Relaxed point defects in Hg5Ga2Se8 (I-4m2)

Each is one defect in a periodic cell, named by the atoms that it adds and removes. Nearby atoms may have rearranged, and its site needn't be the most stable one. Unless it was free, the lattice is the bulk crystal's, which may come from another functional.

Hg in place of one Ga atom (Ga7Hg21Se32, charge -1), relaxed in r2SCAN:
60
Lattice="-8.4528 8.4528 0 8.4528 8.4528 0 0 8.4528 -11.6163" pbc="T T T"
Hg -4.181 12.686 -11.524
Hg 4.168 12.688 -11.525
Se -6.34 16.893 -10.498
Se -2.062 16.924 -10.499
Se 2.113 16.921 -10.496
Se 6.39 16.89 -10.499
Se -1.922 12.677 -10.143
Se 1.926 12.677 -10.133
Se -2.124 21.133 -10.071
Se 2.122 21.132 -10.066
Hg -2.31 10.336 -8.72
Hg 2.28 10.325 -8.698
Hg -6.109 14.973 -8.703
Hg -2.31 15.025 -8.724
Hg 2.281 15.034 -8.701
Hg 6.091 14.973 -8.714
Hg -2.366 18.842 -8.712
Hg 2.346 18.841 -8.697
Se 0.002 6.22 -7.279
Se 0.001 19.146 -7.28
Se -0.002 10.679 -7.232
Se -0.002 14.683 -7.234
Se -4.19 10.585 -6.923
Se 4.19 10.584 -6.928
Se -4.19 14.756 -6.93
Se 4.192 14.758 -6.933
Ga -8.43 12.684 -5.827
Ga 0.021 12.682 -5.799
Ga -4.218 16.896 -5.834
Ga 4.235 16.895 -5.833
Hg -0.012 8.421 -5.741
Hg -0.009 16.944 -5.746
Se -6.289 12.679 -4.702
Se -2.134 12.682 -4.687
Se 2.175 12.679 -4.689
Se 6.331 12.681 -4.706
Se -2.271 8.43 -4.355
Se 2.27 8.434 -4.37
Se -2.269 16.929 -4.36
Se 2.27 16.919 -4.37
Hg -1.953 6.113 -2.885
Hg 1.918 6.131 -2.909
Hg -6.527 10.773 -2.912
Hg -1.885 10.788 -2.903
Hg 1.855 10.772 -2.93
Hg 6.501 10.799 -2.886
Hg -1.888 14.584 -2.904
Hg 1.85 14.585 -2.928
Se -4.241 6.456 -1.451
Se 4.231 6.455 -1.457
Se -4.219 10.461 -1.456
Se 4.214 10.459 -1.452
Se -0.001 2.085 -1.153
Se -0.002 10.243 -1.233
Se -0.004 15.103 -1.225
Se -0.003 6.352 -1.146
Hg -0.004 12.671 -0.185
Ga 0.008 4.216 -0.028
Ga -4.201 8.461 -0.019
Ga 4.25 8.456 -0.019

Ga in place of one Se atom (Ga9Hg20Se31, charge +1), relaxed in r2SCAN:
60
Lattice="-8.4528 8.4528 0 8.4528 8.4528 0 0 8.4528 -11.6163" pbc="T T T"
Ga 0.106 12.498 -11.524
Ga -6.867 16.766 -11.526
Ga 4.269 16.893 -11.522
Hg -4.166 21.019 -11.481
Ga 0.154 21.248 -11.498
Hg -4.28 12.691 -11.438
Se -2.345 16.866 -10.652
Se 2.109 16.918 -10.443
Se 6.413 16.86 -10.428
Se -1.922 12.625 -10.153
Se -1.894 21.163 -10.135
Se 2.048 12.502 -10.044
Se 2.02 21.402 -9.956
Hg -6.46 15.86 -9.013
Hg -2.455 14.999 -8.765
Hg -2.375 18.759 -8.843
Hg -2.366 10.351 -8.712
Hg 2.294 18.864 -8.669
Hg 2.31 15.028 -8.647
Hg 6.201 14.99 -8.581
Hg 2.066 10.256 -8.486
Se -0.072 14.649 -7.351
Se -0.047 19.108 -7.325
Se 0.046 6.17 -7.23
Se -4.547 14.904 -7.206
Se -0.155 10.635 -7.091
Se 4.225 10.574 -6.996
Se -4.218 10.588 -6.897
Se 4.23 14.741 -6.89
Ga -4.268 16.883 -5.891
Hg 0.092 16.87 -5.881
Ga -4.18 8.44 -5.786
Ga 0.01 12.725 -5.809
Ga 0.041 21.069 -5.827
Hg -0.032 8.294 -5.648
Se -6.244 12.669 -4.751
Se 2.188 12.654 -4.775
Se 6.411 12.577 -4.611
Se -2.084 12.729 -4.614
Se -2.22 16.875 -4.482
Se 2.258 16.903 -4.361
Se 2.289 8.451 -4.311
Se -2.251 8.428 -4.226
Hg -6.492 10.817 -2.967
Hg 2.039 14.548 -3.002
Hg -1.766 6.039 -2.86
Hg 1.965 6.095 -2.932
Hg 6.395 10.607 -2.875
Hg -1.737 10.832 -2.852
Hg 1.957 10.803 -2.935
Hg -2.155 14.708 -2.912
Se -4.135 6.303 -1.568
Se -4.144 10.546 -1.61
Se 4.219 6.422 -1.311
Se 4.244 10.441 -1.336
Se 0.16 1.857 -1.08
Se 0.123 6.175 -1.059
Se 0.156 14.942 -1.134
Se 0.141 10.668 -1.047
Ga -4.382 8.441 -0.383

Ga in place of one Se atom (Ga9Hg20Se31, charge +3), loosely relaxed in r2SCAN:
60
Lattice="-8.4528 8.4528 0 8.4528 8.4528 0 0 8.4528 -11.6163" pbc="T T T"
Ga -3.96 16.908 -11.605
Se -1.667 16.906 -10.698
Se 6.367 16.911 -10.581
Se 2.025 16.911 -10.527
Se 2.055 12.816 -10.373
Se 2.054 21.001 -10.373
Se -1.863 12.561 -10.149
Se -1.86 21.259 -10.149
Ga -4.572 16.901 -9.197
Hg -1.866 14.953 -8.968
Hg -1.86 18.87 -8.979
Hg -2.524 10.228 -8.754
Hg 5.923 15.151 -8.755
Hg 2.279 15.096 -8.692
Hg 2.279 18.728 -8.687
Hg -6.741 14.133 -8.459
Hg 1.723 11.228 -8.447
Se 4.156 10.29 -7.546
Se -4.3 15.053 -7.543
Se 0.027 14.675 -7.177
Se 0.026 19.15 -7.177
Se -0.283 6.257 -7.043
Se -0.283 10.659 -7.036
Se -4.282 10.614 -6.922
Se 4.169 14.736 -6.928
Ga -4.27 16.899 -5.879
Ga 4.21 16.9 -5.825
Ga -0.134 12.719 -5.679
Ga 8.318 12.655 -5.68
Hg -0.016 16.913 -5.675
Hg 0.041 8.459 -5.475
Se -6.35 12.672 -4.759
Se 2.102 12.695 -4.755
Se 6.154 12.565 -4.656
Se -2.298 12.799 -4.655
Se -2.336 16.906 -4.43
Se -2.32 8.452 -4.31
Se 2.347 8.453 -4.321
Se 2.26 16.907 -4.334
Hg -6.618 10.782 -2.967
Hg 1.835 14.585 -2.961
Hg 1.921 6.045 -2.914
Hg -2.041 6.065 -2.928
Hg -2.05 10.843 -2.932
Hg 1.919 10.866 -2.916
Hg 6.484 10.724 -2.829
Hg -1.974 14.64 -2.822
Se 4.173 6.449 -1.428
Se -4.281 6.513 -1.409
Se -4.286 10.399 -1.406
Se 4.176 10.468 -1.437
Se -0.053 6.312 -1.233
Se -0.059 10.592 -1.239
Se 0.024 1.988 -1.142
Se 0.021 14.916 -1.14
Ga -0.006 4.175 -0.13
Ga -0.006 12.727 -0.132
Hg -3.995 4.294 -0.03
Ga 4.176 8.463 -0.022
Hg -3.996 12.619 -0.027

Ga in place of one Se atom (Ga9Hg20Se31, charge +5), loosely relaxed in r2SCAN:
60
Lattice="-8.4528 8.4528 0 8.4528 8.4528 0 0 8.4528 -11.6163" pbc="T T T"
Ga 0.023 12.666 -11.596
Hg -4.05 21.017 -11.456
Hg 4.505 20.674 -11.403
Se 6.382 17.01 -10.615
Se -1.716 17.09 -10.592
Se 2.065 16.954 -10.49
Se 2.05 12.709 -10.198
Se 2.013 21.39 -10.222
Se -1.894 21.285 -10.065
Se -1.872 12.741 -10.02
Hg -2.322 15.21 -8.956
Hg 5.779 15.318 -8.827
Hg -2.268 18.919 -8.771
Hg -2.377 10.319 -8.705
Hg 2.228 15.013 -8.674
Hg 2.456 18.471 -8.485
Hg 2.136 11.006 -8.213
Hg -6.309 14.672 -7.601
Se -0.087 14.704 -7.31
Se 0.066 19.166 -7.344
Se -0.296 6.187 -7.194
Se -0.164 10.602 -7.126
Se 4.34 10.671 -6.984
Se -3.941 14.88 -6.951
Se 4.213 14.745 -6.915
Se -4.159 10.59 -6.82
Ga -0.113 12.721 -5.871
Hg 0.075 16.933 -5.862
Ga 4.285 8.574 -5.82
Ga 8.36 12.601 -5.793
Ga -4.155 8.41 -5.719
Hg -0.072 8.361 -5.545
Se 2.102 12.651 -4.875
Se -2.229 12.639 -4.722
Se 6.215 12.572 -4.665
Se -6.359 12.721 -4.727
Se 2.307 8.474 -4.372
Se -2.17 17.055 -4.397
Se 2.261 17.061 -4.323
Se -2.298 8.398 -4.121
Hg 1.675 14.72 -3.445
Hg -2.568 14.74 -3.285
Hg 1.768 10.852 -3.064
Hg -1.549 5.949 -3.048
Hg 1.968 6.168 -2.887
Hg -1.841 10.924 -2.862
Hg -6.836 10.976 -2.919
Hg 6.519 10.806 -2.742
Se 4.103 10.427 -1.564
Se -4.284 10.582 -1.563
Se 4.185 6.416 -1.324
Se -4.27 6.565 -1.267
Se 0.053 10.488 -1.15
Se 0.058 14.765 -1.241
Se 0.017 6.37 -1.094
Se 0.008 2.022 -1.014
Ga -3.544 8.694 -0.433
Ga 2.15 14.639 -0.194
Ga 4.194 8.51 -0.041
Ga -0.081 12.585 -0.007

Ga in place of one Se atom (Ga9Hg20Se31, charge -1), loosely relaxed in r2SCAN:
60
Lattice="-8.4528 8.4528 0 8.4528 8.4528 0 0 8.4528 -11.6163" pbc="T T T"
Ga 0.024 21.066 -11.595
Ga 0.063 12.617 -11.525
Hg -4.257 12.694 -11.464
Hg 4.178 12.744 -11.533
Ga 4.285 16.933 -11.543
Ga -4.409 17.264 -11.508
Ga -7.011 16.514 -11.404
Se -2.077 16.965 -10.582
Se 2.117 16.906 -10.468
Se 6.429 16.902 -10.422
Se -1.964 21.101 -10.159
Se -1.952 12.679 -10.115
Se 1.925 21.288 -10.068
Se 1.996 12.525 -10.035
Hg 2.897 9.781 -9.228
Hg -2.582 15.117 -8.828
Hg -6.684 15.662 -8.786
Hg 2.344 18.91 -8.767
Hg 6.146 14.942 -8.693
Hg 2.232 14.978 -8.682
Hg -2.088 10.38 -8.556
Hg -2.209 18.737 -8.635
Se 0.267 10.689 -7.336
Se -0.112 14.66 -7.339
Se 0.064 19.122 -7.205
Se -0.115 6.189 -7.089
Se -4.466 14.868 -7.09
Se -4.186 10.56 -6.971
Se 4.24 10.611 -6.962
Se 4.195 14.748 -6.944
Ga 0.038 12.668 -5.897
Ga -4.229 16.924 -5.873
Hg -0.056 8.58 -5.757
Hg 0.078 16.813 -5.81
Ga 4.247 16.889 -5.832
Ga 8.422 12.626 -5.714
Se -2.125 12.632 -4.799
Se -6.295 12.671 -4.686
Se 2.18 12.671 -4.734
Se 6.318 12.614 -4.529
Se 2.264 8.433 -4.355
Se -2.227 16.888 -4.404
Se -2.269 8.425 -4.295
Se 2.283 16.893 -4.341
Hg -1.771 10.835 -2.955
Hg 1.929 10.76 -2.965
Hg -2.11 14.56 -3.02
Hg 1.88 6.121 -2.913
Hg -6.47 10.782 -2.889
Hg 2.15 14.535 -2.894
Hg -1.989 6.094 -2.758
Hg 6.497 10.647 -2.784
Se -4.13 10.608 -1.551
Se 4.218 6.509 -1.414
Se 4.218 10.47 -1.369
Se -4.219 6.549 -1.284
Se -0.029 14.63 -1.319
Se 0.092 2.001 -1.075
Se 0.042 6.285 -1.071
Se 0.054 10.475 -1.137

Ga in place of one Se atom (Ga9Hg20Se31, charge -3), loosely relaxed in r2SCAN:
60
Lattice="-8.4528 8.4528 0 8.4528 8.4528 0 0 8.4528 -11.6163" pbc="T T T"
Hg 4.091 12.69 -11.571
Ga -0.067 12.863 -11.613
Ga 4.251 16.897 -11.577
Ga -0.045 20.999 -11.607
Hg 4.094 21.148 -11.543
Ga -4.45 17.017 -11.263
Ga -7.003 16.881 -11.041
Se 2.066 16.906 -10.551
Se -2.02 16.925 -10.453
Se 6.384 16.897 -10.431
Se -2.041 12.738 -10.152
Se -2.034 21.078 -10.164
Se 1.854 12.755 -10.142
Se 1.87 21.076 -10.121
Hg 2.694 10.019 -9.171
Hg -6.078 15.404 -9.023
Hg 2.362 18.789 -8.757
Hg 2.289 15.015 -8.729
Hg -2.477 15.105 -8.678
Hg -2.086 10.416 -8.633
Hg 6.3 14.926 -8.642
Hg -2.266 18.742 -8.582
Se 0.118 6.153 -7.255
Se 0.232 10.706 -7.347
Se -0.019 14.667 -7.271
Se 0.077 19.09 -7.207
Se -4.191 10.584 -6.991
Se 4.217 14.795 -6.98
Se -4.242 14.746 -6.852
Se 4.272 10.583 -6.842
Hg -0.008 8.476 -5.897
Ga 0.025 12.649 -5.866
Ga -4.207 8.465 -5.835
Ga 8.439 12.659 -5.797
Ga -4.185 16.892 -5.824
Hg 0.016 16.83 -5.725
Se -2.142 12.643 -4.794
Se 6.262 12.613 -4.769
Se 2.136 12.653 -4.679
Se -6.341 12.673 -4.637
Se -2.233 8.428 -4.397
Se 2.245 8.439 -4.379
Se -2.22 16.883 -4.279
Se 2.292 16.895 -4.319
Hg -1.944 10.795 -2.963
Hg -1.939 14.497 -2.958
Hg -2.051 6.006 -2.942
Hg 1.891 6.166 -2.883
Hg 1.941 10.712 -2.904
Hg 6.523 10.791 -2.896
Hg -6.411 10.768 -2.807
Hg 2.075 14.514 -2.822
Se -4.182 6.45 -1.391
Se 4.24 6.472 -1.449
Se 4.241 10.432 -1.418
Se -4.149 10.479 -1.425
Se -0.098 6.488 -1.217
Se -0.042 10.45 -1.189
Se -0.027 14.653 -1.184
Se -0.021 2.254 -1.124

Ga in place of one Se atom (Ga9Hg20Se31, charge +2, atomic moments summing to 0.6 μB), relaxed in r2SCAN:
60
Lattice="-8.4528 8.4528 0 8.4528 8.4528 0 0 8.4528 -11.6163" pbc="T T T"
Ga 0.101 12.453 -11.503
Ga -7.135 16.743 -11.484
Ga 4.296 16.877 -11.54
Hg -4.1 20.985 -11.49
Ga 0.155 21.184 -11.533
Hg -4.242 12.666 -11.436
Se -2.306 16.806 -10.64
Se 2.132 16.954 -10.47
Se 6.444 16.808 -10.43
Se -1.912 12.62 -10.133
Se 2.082 12.566 -10.076
Se -1.865 21.168 -10.132
Se 2.022 21.339 -10.009
Hg -6.424 15.805 -9.137
Hg -2.321 18.752 -8.928
Hg -2.39 10.33 -8.779
Hg -2.36 14.995 -8.67
Hg 2.348 15.049 -8.715
Hg 2.319 18.878 -8.672
Hg 6.206 14.977 -8.529
Hg 2.168 10.847 -8.015
Se 0.093 6.196 -7.273
Se -0.042 14.641 -7.326
Se -4.604 14.991 -7.317
Se -0.024 19.125 -7.33
Se -0.196 10.631 -7.069
Se -4.181 10.586 -6.912
Se 4.443 10.612 -6.921
Se 4.202 14.732 -6.895
Ga -4.268 16.894 -5.887
Hg 0.139 16.9 -5.899
Ga -4.167 8.438 -5.806
Ga -8.368 12.633 -5.845
Ga -0.083 12.726 -5.761
Hg 0 8.263 -5.625
Se 2.122 12.629 -4.776
Se -6.216 12.645 -4.739
Se 6.435 12.674 -4.653
Se -2.18 12.74 -4.596
Se -2.202 16.805 -4.521
Se 2.282 16.919 -4.369
Se 2.31 8.442 -4.305
Se -2.244 8.412 -4.245
Hg 6.197 10.61 -3.09
Hg 2.062 14.57 -3.061
Hg 1.956 6.062 -2.928
Hg -6.554 10.81 -2.947
Hg -1.802 10.793 -2.883
Hg 1.925 10.783 -2.924
Hg -2.165 14.697 -2.859
Hg -1.771 6.057 -2.81
Se -4.214 10.485 -1.563
Se -4.18 6.308 -1.537
Se 4.245 10.43 -1.355
Se 4.198 6.401 -1.302
Se 0.15 14.881 -1.195
Se 0.112 1.801 -1.076
Se 0.078 10.612 -1.079
Se 0.129 6.14 -1.04
Ga -4.366 8.404 -0.301

Ga in place of one Hg atom (Ga9Hg19Se32, charge +1), relaxed in r2SCAN:
60
Lattice="-8.4528 8.4528 0 8.4528 8.4528 0 0 8.4528 -11.6163" pbc="T T T"
Hg 4.212 12.69 -11.551
Hg -4.234 12.679 -11.546
Se -6.368 16.908 -10.565
Se 6.408 16.903 -10.565
Se -2.052 16.906 -10.487
Se 2.096 16.906 -10.488
Se -1.958 12.654 -10.142
Se 1.958 12.659 -10.132
Se 1.964 21.149 -10.129
Se -1.962 21.152 -10.146
Hg -2.345 10.31 -8.758
Hg 6.114 15.041 -8.759
Hg 2.325 10.304 -8.74
Hg -2.307 15.002 -8.705
Hg 2.284 15.021 -8.681
Hg -6.132 15.056 -8.744
Hg -2.304 18.813 -8.702
Hg 2.283 18.79 -8.676
Se 0.002 6.417 -7.172
Se 0.002 10.497 -7.172
Se 0 14.618 -7.227
Se 0 19.197 -7.224
Se -4.2 10.595 -6.951
Se 4.202 10.598 -6.952
Se -4.253 14.748 -6.958
Se 4.253 14.753 -6.956
Ga -4.155 8.446 -5.867
Ga -4.277 16.897 -5.872
Ga 0.022 4.285 -5.758
Ga 0.004 8.459 -5.803
Ga 0.021 12.629 -5.759
Hg -0.016 16.906 -5.744
Se -6.268 12.707 -4.701
Se -2.142 12.654 -4.7
Se 2.184 12.653 -4.7
Se 6.312 12.703 -4.702
Se 2.048 8.453 -4.453
Se -2.035 8.451 -4.449
Se -2.321 16.902 -4.365
Se 2.319 16.904 -4.383
Hg -1.912 6.088 -2.86
Hg 1.863 6.097 -2.881
Hg -6.526 10.775 -2.929
Hg -1.904 10.816 -2.863
Hg 1.877 10.813 -2.876
Hg 6.507 10.792 -2.906
Hg -1.949 14.562 -2.899
Hg 1.92 14.584 -2.928
Se -4.21 6.463 -1.459
Se 4.197 6.461 -1.472
Se 4.203 10.448 -1.467
Se -4.206 10.452 -1.463
Se 0.001 2.08 -1.174
Se -0.001 14.815 -1.168
Se -0.007 6.373 -1.095
Se -0.002 10.527 -1.097
Ga 0.007 4.204 -0.017
Ga -4.188 8.461 -0.01
Ga 4.233 8.452 -0.014
Ga 0.011 12.691 -0.011
